Relaxed structures: amorphous Co61Fe27Hf12

A learned potential made each cell by melting and quenching, and DFT then relaxed it at 0 K.

A cell of the glass, with its volume free (Co60Fe27Hf12), relaxed in r2SCAN:
99
Lattice="10.7076 0 0 0 10.7076 0 0 0 10.7076" pbc="T T T"
Co 8.118 4.889 0.012
Fe 7.73 1.79 0.127
Co 6.086 3.674 0.109
Fe 1.789 4.381 0.259
Hf 5.896 6.543 0.582
Fe 10.233 9.184 0.829
Fe 2.911 6.763 0.924
Co 5.922 0.42 1.027
Fe 0.991 2.078 1.111
Fe 7.503 8.574 1.22
Co 2.156 9.21 1.285
Fe 4.135 4.656 1.402
Co 8.598 10.542 1.566
Co 0.496 6.987 1.67
Fe 8.67 6.348 1.828
Co 9.556 1.863 1.927
Fe 3.219 0.714 1.969
Hf 4.693 9.001 1.99
Fe 7.842 3.555 2.085
Co 5.19 2.537 2.179
Co 2.545 3.097 2.383
Hf 10.507 4.277 2.404
Fe 0.621 10.624 2.466
Co 6.205 4.971 2.656
Co 2.203 5.422 2.729
Co 7.311 1.322 2.796
Co 4.4 6.569 2.985
Fe 2.38 7.861 3.144
Fe 6.706 7.328 3.225
Co 7.118 9.639 3.429
Hf 9.671 8.402 3.517
Co 5.304 0.361 3.564
Co 0.634 1.956 3.709
Fe 4.13 4.233 3.758
Co 9.291 0.296 3.857
Co 2.918 10.127 3.934
Co 3.563 1.893 4.084
Co 8.876 2.652 4.139
Fe 0.481 6.175 4.183
Hf 6.191 2.85 4.582
Fe 1.826 3.88 4.633
Hf 8.225 5.456 4.561
Co 0.647 10.217 4.93
Fe 3.158 6.128 4.971
Co 5.55 5.645 5.057
Co 1.637 8.025 5.225
Hf 4.672 8.371 5.269
Co 7.713 8.355 5.315
Co 7.507 0.638 5.386
Co 2.035 1.328 5.572
Fe 10.258 4.007 5.585
Co 4.629 0.429 5.761
Fe 10.056 1.458 5.882
Co 9.793 7.086 5.971
Co 3.858 3.486 6.127
Co 9.297 9.89 6.2
Co 8.186 2.935 6.418
Co 2.621 9.919 6.38
Hf 1.368 5.679 6.73
Co 6.398 4.327 6.799
Co 6.825 6.775 6.776
Co 1.245 2.919 6.913
Fe 6.137 1.763 7.127
Fe 0.548 8.777 7.08
Co 4.252 5.576 7.235
Hf 6.67 9.694 7.348
Co 2.823 7.714 7.526
Co 0.55 0.54 7.692
Hf 3.355 1.315 7.887
Hf 8.832 5.326 7.923
Fe 8.826 8.235 7.862
Co 4.335 9.602 8.041
Fe 8.536 0.735 8.103
Co 9.827 2.654 8.111
Co 5.064 7.378 8.381
Co 5.057 3.352 8.528
Co 2.769 3.891 8.461
Co 0.055 6.996 8.51
Co 0.457 4.422 8.732
Co 2.109 9.705 8.743
Co 7.49 3.082 8.825
Co 6.311 5.324 8.887
Co 10.3 9.573 9.086
Co 2.191 6.101 9.233
Co 7.218 7.459 9.272
Co 5.884 0.988 9.362
Fe 1.171 2.266 9.382
Co 4.174 5.214 9.864
Co 8.014 9.925 9.946
Co 3.614 8.176 9.985
Fe 5.78 9.211 10.053
Fe 1.16 8.054 10.2
Co 9.9 0.947 10.255
Co 9.157 7.544 10.33
Co 3.764 10.49 10.384
Co 1.427 0.183 10.545
Co 9.84 3.335 10.474
Fe 10.496 5.706 10.568
Hf 3.742 2.406 10.678

A cell of the glass, with its volume free (Co62Fe27Hf12), relaxed in r2SCAN:
101
Lattice="10.7722 0 0 0 10.7722 0 0 0 10.7722" pbc="T T T"
Hf 0.656 6.862 0.16
Hf 3.942 4.036 0.307
Hf 7.263 5.826 0.326
Fe 1.158 4.262 0.522
Fe 9.683 4.94 0.55
Fe 6.078 1.813 0.587
Co 4.547 10.231 0.618
Co 1.846 2.106 0.966
Co 8.083 3.296 0.953
Fe 0.374 9.182 0.995
Co 2.353 10.658 1.175
Co 8.415 1.048 1.431
Co 4.769 6.451 1.355
Fe 3.023 8.213 1.409
Co 6.9 8.18 1.411
Fe 0.013 0.601 1.46
Co 2.421 5.799 1.82
Co 8.808 9.573 1.784
Co 6.036 3.875 1.867
Co 9.397 7.087 2.008
Co 6.27 10.681 2.099
Co 10.215 2.862 2.217
Co 0.077 5.217 2.58
Hf 4.182 1.924 2.677
Co 1.913 3.624 2.736
Co 0.951 7.381 2.778
Co 6.347 5.949 2.927
Co 3.828 10.108 2.888
Co 8.433 4.815 3.001
Co 5.37 8.448 3.067
Fe 4.07 4.758 3.161
Fe 1.611 9.644 3.257
Fe 1.388 1.361 3.456
Co 3.311 7.235 3.578
Co 9.865 0.631 3.66
Hf 7.49 2.229 3.652
Fe 10.112 8.896 3.688
Co 7.742 10.32 3.879
Hf 7.828 7.671 3.985
Co 1.814 5.489 4.299
Fe 5.422 0.108 4.362
Co 5.854 4.052 4.465
Co 10.095 6.385 4.611
Hf 10.482 3.561 4.75
Fe 2.761 2.979 4.846
Co 5.254 6.649 4.769
Fe 3.757 9.004 5.032
Co 2.985 0.593 5.092
Fe 1.287 7.834 5.074
Fe 7.601 5.316 5.331
Fe 0.458 10.314 5.313
Co 6.148 8.897 5.518
Co 3.804 4.908 5.705
Fe 5.041 2.251 5.779
Co 9.439 1.241 5.873
Co 6.9 0.597 6.033
Fe 8.613 9.645 5.984
Co 3.189 7.089 6.222
Co 1.096 1.478 6.535
Co 1.11 5.63 6.486
Co 4.629 10.524 6.665
Co 7.958 7.357 6.771
Fe 10.378 8.014 6.778
Hf 7.877 3.065 6.863
Fe 9.55 5.473 6.88
Co 5.663 6.718 6.97
Fe 2.185 3.602 7.088
Co 10.634 3.463 7.247
Co 5.552 4.292 7.152
Hf 2.173 9.499 7.236
Co 3.139 1.351 7.627
Fe 10.395 10.393 7.58
Fe 6.395 9.389 7.761
Co 8.132 0.376 7.993
Co 3.297 5.483 8.031
Co 7.377 5.449 8.152
Fe 1.525 7.059 8.284
Fe 4.196 7.905 8.297
Hf 5.736 1.441 8.444
Fe 9.939 1.758 8.431
Co 8.728 8.902 8.44
Co 4.073 3.329 8.617
Co 0.487 4.941 8.996
Co 9.443 6.575 8.967
Co 4.168 10.198 9.065
Co 8.934 4.065 9.237
Co 6.925 7.552 9.175
Co 0.168 8.791 9.214
Co 5.22 5.733 9.328
Co 1.807 3.007 9.358
Hf 1.364 0.489 9.604
Co 6.481 3.711 9.649
Co 8.003 1.863 9.821
Co 2.467 8.809 9.988
Co 9.612 10.679 10.146
Co 3.122 6.501 10.226
Co 3.773 1.49 10.328
Hf 7.068 10.07 10.365
Co 5.041 8.077 10.481
Fe 10.276 2.494 10.657
Co 8.98 8.114 10.679

A cell of the glass, with its volume free (Co60Fe27Hf12), relaxed in r2SCAN:
99
Lattice="10.696 0 0 0 10.696 0 0 0 10.696" pbc="T T T"
Fe 8.108 1.289 0.038
Co 6.6 4.946 0.341
Fe 10.194 10.611 0.359
Hf 10.17 2.728 0.676
Co 8.913 5.199 0.663
Fe 1.667 9.403 0.657
Co 5.609 9.054 0.827
Co 7.966 9.683 0.938
Fe 7.353 7.294 1.023
Co 0.557 5.142 1.05
Fe 3.616 2.272 1.247
Fe 5.99 1.098 1.296
Co 3.556 8.064 1.45
Fe 7.688 3.193 1.561
Fe 5.019 6.224 1.553
Co 3.024 5.003 1.806
Co 3.585 10.607 1.81
Co 1.323 7.19 1.92
Co 0.807 0.614 2.134
Co 10.263 9.043 2.145
Fe 1.551 3.073 2.19
Fe 5.466 3.604 2.233
Co 9.689 6.619 2.332
Co 8.852 0.634 2.413
Co 7.316 5.657 2.702
Co 9.487 4.163 2.859
Co 1.847 9.2 2.952
Fe 6.52 10.098 2.973
Co 5.78 7.709 3.196
Fe 8.275 8.3 3.297
Co 4.848 1.359 3.5
Fe 7.17 1.862 3.526
Co 3.482 3.435 3.598
Fe 3.195 7.063 3.642
Co 10.455 2.192 3.652
Hf 1.056 5.308 3.828
Fe 4.292 9.419 3.789
Fe 5.107 5.416 3.928
Hf 2.396 0.883 4.05
Co 0.2 7.688 4.241
Co 7.464 4.093 4.459
Fe 9.103 6.014 4.485
Hf 10.401 10.229 4.508
Co 1.614 3.157 4.837
Co 7.951 10.398 4.868
Fe 5.457 3.135 5.009
Co 6.902 6.669 5.006
Co 2.269 8.897 5.083
Co 6.264 8.915 5.335
Co 10.079 3.978 5.408
Fe 5.92 0.675 5.573
Co 3.387 4.883 5.55
Co 4.436 7.488 5.706
Fe 8.732 8.109 5.832
Hf 8.523 1.995 5.885
Co 2.044 6.734 5.922
Co 3.953 10.288 6.015
Co 0.413 1.875 6.217
Fe 5.585 5.238 6.36
Hf 3.357 2.221 6.506
Co 10.579 6.129 6.465
Co 0.403 8.449 6.548
Co 1.561 10.643 6.523
Co 1.503 4.402 7.004
Hf 8.272 5.201 7.025
Co 9.708 10.571 7.048
Co 6.546 3.139 7.244
Fe 7.526 9.89 7.293
Co 6.71 7.22 7.439
Co 2.688 8.584 7.367
Co 10.217 3.443 7.895
Hf 5.135 9.085 8.01
Fe 5.354 1.16 8.116
Co 4.302 3.816 8.06
Hf 3.638 6.232 8.13
Co 9.316 7.878 8.084
Co 3.157 0.106 8.342
Co 7.799 1.449 8.306
Co 1.441 1.768 8.302
Co 1.072 6.905 8.424
Fe 6.115 5.054 8.751
Hf 0.803 9.729 8.826
Co 10.033 1.457 9.103
Co 10.186 5.355 9.198
Co 8.853 10.055 9.277
Co 3.577 2.202 9.441
Fe 8.184 3.6 9.483
Co 7.942 6.266 9.473
Co 7.297 8.424 9.569
Hf 1.8 4.023 9.69
Fe 3.243 8.523 9.759
Co 6.516 10.62 9.768
Co 5.372 7.009 10.018
Co 5.975 2.641 10.071
Co 4.289 0.171 10.368
Fe 4.329 4.481 10.536
Hf 10.055 7.657 10.646
Co 1.704 1.123 10.651
Co 2.476 6.507 10.656

A cell of the glass, with its volume free (Co62Fe27Hf12), relaxed in r2SCAN:
101
Lattice="10.7839 0 0 0 10.7839 0 0 0 10.7839" pbc="T T T"
Co 9.54 7.972 0.063
Co 2.376 8.59 0.144
Co 8.923 10.238 0.125
Co 5.55 1.332 0.246
Fe 7.871 1.697 0.306
Hf 1.13 5.982 0.423
Co 7.57 4.22 0.593
Co 3.497 4.37 0.564
Hf 5.613 6.203 0.597
Hf 10.091 3.262 0.717
Co 5.53 3.411 1.002
Co 4.455 10.31 0.987
Co 3.425 1.981 1.248
Fe 0.21 9.652 1.502
Co 7.877 6.621 1.585
Co 6.237 8.605 1.625
Co 0.954 1.39 1.662
Co 3.957 8.079 1.747
Fe 8.46 8.973 2.023
Fe 9.458 0.839 2.148
Co 1.829 3.744 2.081
Co 10.193 7.209 2.115
Co 7.09 0.226 2.308
Co 1.679 7.922 2.279
Fe 2.585 10.301 2.324
Co 9.208 4.861 2.542
Fe 7.835 2.787 2.594
Co 4.955 1.241 2.899
Hf 3.399 5.898 2.868
Co 4.328 3.487 3.028
Fe 6.416 4.841 3.089
Co 0.709 5.529 3.057
Fe 4.966 9.678 3.341
Co 2.417 1.883 3.407
Fe 10.658 2.907 3.427
Co 5.774 7.141 3.421
Fe 0.56 0.284 3.827
Co 9.367 9.798 3.994
Hf 8.373 6.841 4.075
Co 3.113 8.456 4.214
Fe 7.128 9.419 4.263
Co 3.281 0.091 4.538
Co 2.174 3.887 4.524
Hf 0.518 8.163 4.573
Co 8.356 4.134 4.748
Co 6.078 0.7 4.914
Hf 8.767 1.47 4.854
Co 6.281 3.082 4.922
Fe 10.599 4.775 5.015
Fe 4.372 4.661 5.19
Fe 2.096 6.092 5.175
Fe 4.048 2.155 5.272
Co 4.524 7.011 5.396
Hf 1.113 1.885 5.908
Fe 6.606 5.41 5.875
Co 6.637 7.83 5.893
Co 1.95 9.957 6.072
Co 10.325 10.402 6.072
Co 9.165 8.32 6.201
Hf 4.729 9.696 6.348
Fe 8.869 5.946 6.579
Co 2.625 7.809 6.641
Fe 7.617 10.436 6.61
Co 0.324 6.457 6.692
Co 7.521 2.642 7.017
Fe 9.666 3.593 6.967
Co 1.236 4.368 7.003
Co 3.219 3.093 7.245
Co 3.296 5.537 7.18
Fe 5.475 1.447 7.287
Co 5.419 3.865 7.276
Fe 0.485 8.649 7.442
Co 3.09 0.804 7.632
Co 9.528 1.23 7.582
Co 7.711 7.617 7.884
Co 0.805 0.097 8.052
Hf 5.157 7.019 8.097
Co 6.345 9.431 8.391
Fe 9.123 9.67 8.505
Fe 0.712 2.492 8.592
Fe 2.943 9.109 8.597
Co 1.632 6.846 8.657
Co 9.828 7.13 8.737
Hf 7.6 5.115 8.802
Co 7.49 0.767 8.869
Fe 10.64 4.887 8.926
Fe 2.438 4.518 9.128
Co 4.732 0.116 9.199
Co 8.891 2.884 9.19
Co 6.394 2.833 9.34
Co 4.848 4.708 9.351
Co 3.916 2.488 9.524
Fe 0.43 9.16 9.799
Co 3.447 6.62 10.043
Co 10.354 0.979 10.1
Co 7.353 7.886 10.148
Co 4.831 8.615 10.207
Hf 2.23 0.421 10.317
Co 1.653 2.981 10.634
Co 6.681 10.121 10.679
Co 9.297 5.678 10.76
